Relaxed surfaces of LaOF (P4/nmm)

Miller indices refer to the conventional cell with roughly a = 4.1 Å, c = 5.8 Å. A slab's termination, or an adsorbate's site, needn't be the most stable one. Unless it was free, the lattice is the bulk crystal's, which may come from another functional.

A (101) slab (10 F, 10 La and 10 O atoms), relaxed in r2SCAN:
30
Lattice="4.0764 0 0 0 7.111 0 0 0 30.6704" pbc="T T F"
F 1.019 2.927 7.911
O 3.057 6.564 7.915
La 1.019 0.417 8.584
La 3.057 4.347 8.781
O 1.019 5.364 9.517
F 3.057 1.804 9.553
F 1.019 0.625 11.125
O 3.057 4.203 11.152
La 1.019 5.22 11.888
La 3.057 1.995 12.098
O 1.019 3.016 12.822
F 3.057 6.587 12.83
O 3.057 1.855 14.503
F 1.019 5.406 14.501
La 1.019 2.878 15.219
La 3.057 6.771 15.452
O 1.019 0.683 16.168
F 3.057 4.243 16.169
F 1.019 3.063 17.841
O 3.057 6.633 17.848
La 1.019 0.543 18.572
La 3.057 4.429 18.782
F 3.057 1.913 19.546
O 1.019 5.446 19.519
F 1.019 0.735 21.117
O 3.057 4.285 21.153
La 1.019 5.302 21.889
La 3.057 2.121 22.086
O 1.019 3.085 22.756
F 3.057 6.722 22.759

A (103) slab (12 F, 12 La and 12 O atoms), relaxed in r2SCAN:
36
Lattice="4.0764 0 0 0 13.5462 0 0 0 28.7902" pbc="T T F"
F 1.019 12.539 8.049
La 3.057 13.047 9.284
O 3.057 1.76 9.702
F 1.019 8.535 9.794
O 1.019 13.489 10.624
La 1.019 2.206 10.799
La 3.057 9.153 10.985
O 3.057 11.475 11.109
F 1.019 4.666 11.384
F 3.057 2.835 12.314
O 1.019 9.729 12.285
La 1.019 12.05 12.429
La 3.057 5.313 12.827
O 3.057 7.7 12.841
F 1.019 1.12 13.227
F 3.057 12.688 13.855
O 1.019 5.918 13.958
La 1.019 8.31 14.11
La 3.057 1.715 14.68
O 3.057 4.107 14.832
F 1.019 10.883 14.935
F 3.057 8.904 15.563
O 1.019 2.324 15.949
La 1.019 4.711 15.963
La 3.057 11.521 16.361
O 3.057 0.296 16.506
F 1.019 7.19 16.477
F 3.057 5.358 17.406
O 1.019 12.096 17.681
La 1.019 0.872 17.805
La 3.057 7.819 17.992
O 3.057 10.082 18.166
F 3.057 1.49 18.996
O 1.019 8.265 19.088
La 1.019 10.524 19.506
F 3.057 11.032 20.741

A (201) slab (12 F, 12 La and 12 O atoms), relaxed in r2SCAN:
36
Lattice="4.0764 0 0 0 12.3456 0 0 0 27.1832" pbc="T T F"
F 1.019 1.511 7.858
La 3.057 3.111 8.505
O 1.019 4.208 8.742
O 3.057 10.68 8.862
La 1.019 11.768 9.253
F 3.057 1.053 9.822
F 1.019 7.308 9.863
La 3.057 8.814 10.323
O 3.057 3.781 10.67
O 1.019 10.006 10.766
La 1.019 5.015 10.98
F 1.019 0.379 11.641
F 3.057 6.512 11.658
La 3.057 1.945 12.263
O 1.019 3.147 12.607
O 3.057 9.311 12.63
La 1.019 10.52 13.081
F 1.019 5.891 13.577
F 3.057 12.07 13.606
La 3.057 7.441 14.102
O 3.057 2.469 14.577
O 1.019 8.65 14.553
La 1.019 3.671 14.92
F 3.057 5.237 15.542
F 1.019 11.45 15.525
La 3.057 0.6 16.203
O 3.057 7.955 16.417
O 1.019 1.835 16.513
La 1.019 9.147 16.86
F 3.057 10.654 17.32
F 1.019 4.563 17.361
La 3.057 6.194 17.93
O 1.019 7.282 18.322
O 3.057 1.408 18.441
La 1.019 2.504 18.678
F 3.057 4.104 19.325

A (001) slab (6 F, 6 La and 6 O atoms), relaxed in r2SCAN:
18
Lattice="4.0764 0 0 0 4.0764 0 0 0 33.1198" pbc="T T F"
F 3.057 1.019 8.115
La 1.019 1.019 9.451
O 1.019 3.057 10.569
O 3.057 1.019 10.867
La 3.057 3.057 11.985
F 1.019 3.057 13.567
F 3.057 1.019 13.718
La 1.019 1.019 15.303
O 1.019 3.057 16.517
O 3.057 1.019 16.603
La 3.057 3.057 17.817
F 1.019 3.057 19.401
F 3.057 1.019 19.553
La 1.019 1.019 21.135
O 1.019 3.057 22.253
O 3.057 1.019 22.55
La 3.057 3.057 23.669
F 1.019 3.057 25.004
